Relaxed point defects in TiGeSi (Fdd2)

Each is one defect in a periodic cell, named by the atoms that it adds and removes. Nearby atoms may have rearranged, and its site needn't be the most stable one. Unless it was free, the lattice is the bulk crystal's, which may come from another functional.

One Ti vacancy (Ge16Si16Ti15), relaxed in r2SCAN:
47
Lattice="4.9045 0 8.4302 4.9045 0 -8.4302 -4.9045 8.6404 0" pbc="T T T"
Ge 3.771 2.074 -7.753
Ge 1.134 6.566 -7.753
Ge 4.905 0 -5.606
Ge 2.452 4.32 -5.62
Si 3.679 2.155 -4.933
Si 1.226 6.486 -4.933
Ti 2.454 0.008 -4.216
Ti 2.45 8.633 -4.216
Ge 6.124 2.15 -3.482
Ge 1.232 2.159 -3.48
Ge -1.22 6.491 -3.482
Ge 3.673 6.482 -3.48
Si 4.905 0 -2.806
Si 2.452 4.32 -2.793
Ti 3.652 2.144 -2.092
Ti 1.252 6.496 -2.092
Ge 7.382 0.011 -1.371
Ge 0.016 4.329 -1.369
Ge 4.889 4.311 -1.369
Ge -2.477 8.63 -1.371
Si 1.137 2.11 -0.657
Si 6.147 2.158 -0.695
Si -1.243 6.482 -0.695
Si 3.768 6.53 -0.657
Ti 4.905 0 -0.004
Ti 2.452 4.32 -0.004
Ge 3.681 2.171 0.713
Ge 1.224 6.469 0.713
Si 2.476 0.031 1.423
Si -0.032 4.318 1.383
Si 4.936 4.322 1.383
Si 2.429 8.609 1.423
Ti 6.161 2.143 2.077
Ti 1.229 2.187 2.136
Ti -1.257 6.498 2.077
Ti 3.675 6.453 2.136
Ge 4.905 0 2.844
Ge 2.452 4.32 2.817
Si 3.678 2.151 3.506
Si 1.226 6.489 3.506
Ti -0.001 4.32 4.209
Ti 4.906 4.32 4.209
Si 4.905 0 5.601
Si 2.452 4.32 5.639
Ti 3.676 2.187 6.282
Ti 1.229 6.454 6.282
Ti 2.452 4.32 8.423

One Ge vacancy (Ge15Si16Ti16), relaxed in r2SCAN:
47
Lattice="4.9045 0 8.4302 4.9045 0 -8.4302 -4.9045 8.6404 0" pbc="T T T"
Ti 4.904 0 -8.424
Ge 3.681 2.156 -7.705
Ge 1.223 6.484 -7.705
Ge 2.452 4.32 -5.58
Si 4.904 0 -5.527
Si 3.742 2.09 -4.88
Si 1.162 6.549 -4.88
Ge 6.082 2.114 -3.451
Ge 1.222 2.157 -3.486
Ge -1.178 6.525 -3.451
Ge 3.682 6.483 -3.486
Si 2.452 4.32 -2.829
Ti 3.686 2.19 -2.109
Ti 1.218 6.449 -2.109
Ge 7.225 0.019 -1.463
Ge -2.321 8.621 -1.463
Ge 0.005 4.293 -1.372
Ge 4.898 4.347 -1.372
Si 1.26 2.128 -0.697
Si 6.099 2.148 -0.726
Si -1.195 6.492 -0.726
Si 3.644 6.512 -0.697
Ti 2.452 4.32 -0.003
Ti 4.904 0 0.067
Ge 3.665 2.153 0.751
Ge 1.238 6.487 0.751
Si 7.39 0.011 1.433
Si -0.002 4.314 1.413
Si 4.905 4.326 1.413
Si -2.487 8.629 1.433
Ti 1.212 2.142 2.116
Ti 6.13 2.153 2.117
Ti -1.226 6.486 2.117
Ti 3.691 6.498 2.116
Ge 2.452 4.32 2.838
Ge 4.904 0 2.862
Si 3.665 2.167 3.546
Si 1.239 6.472 3.546
Ti 2.478 0.008 4.198
Ti -0.005 4.321 4.208
Ti 4.908 4.318 4.208
Ti 2.426 8.631 4.198
Si 2.452 4.32 5.575
Si 4.904 0 5.654
Ti 3.673 2.152 6.336
Ti 1.23 6.488 6.336
Ti 2.452 4.32 8.421

One Si vacancy (Ge16Si15Ti16), relaxed in r2SCAN:
47
Lattice="4.9045 0 8.4302 4.9045 0 -8.4302 -4.9045 8.6404 0" pbc="T T T"
Ge 3.682 2.152 -7.709
Ge 1.223 6.489 -7.709
Ge 2.452 4.32 -5.597
Ge 4.905 0 -5.494
Si 3.701 2.132 -4.88
Si 1.203 6.508 -4.88
Ge 6.09 2.12 -3.457
Ge 1.217 2.16 -3.489
Ge -1.185 6.521 -3.457
Ge 3.688 6.48 -3.489
Si 2.452 4.32 -2.83
Ti 3.687 2.193 -2.116
Ti 1.217 6.448 -2.116
Ge 7.222 0.018 -1.473
Ge -2.318 8.622 -1.473
Ge 0.002 4.294 -1.379
Ge 4.902 4.347 -1.379
Si 1.26 2.13 -0.705
Si 6.101 2.148 -0.735
Si -1.196 6.492 -0.735
Si 3.644 6.511 -0.705
Ti 2.452 4.32 -0.01
Ti 4.905 0 0.055
Ge 3.673 2.159 0.74
Ge 1.231 6.481 0.74
Si 7.368 0.002 1.405
Si -0.004 4.314 1.407
Si 4.909 4.327 1.407
Si -2.464 8.639 1.405
Ti 1.219 2.155 2.104
Ti 6.13 2.153 2.109
Ti -1.226 6.487 2.109
Ti 3.685 6.486 2.104
Ge 2.452 4.32 2.828
Ge 4.905 0 2.855
Si 3.663 2.168 3.536
Si 1.241 6.472 3.536
Ti 2.493 0.005 4.192
Ti -0.002 4.323 4.201
Ti 4.907 4.318 4.201
Ti 2.412 8.635 4.192
Si 4.905 0 5.643
Si 2.452 4.32 5.571
Ti 3.674 2.151 6.329
Ti 1.231 6.49 6.329
Ti 4.905 0 8.414
Ti 2.452 4.32 8.415
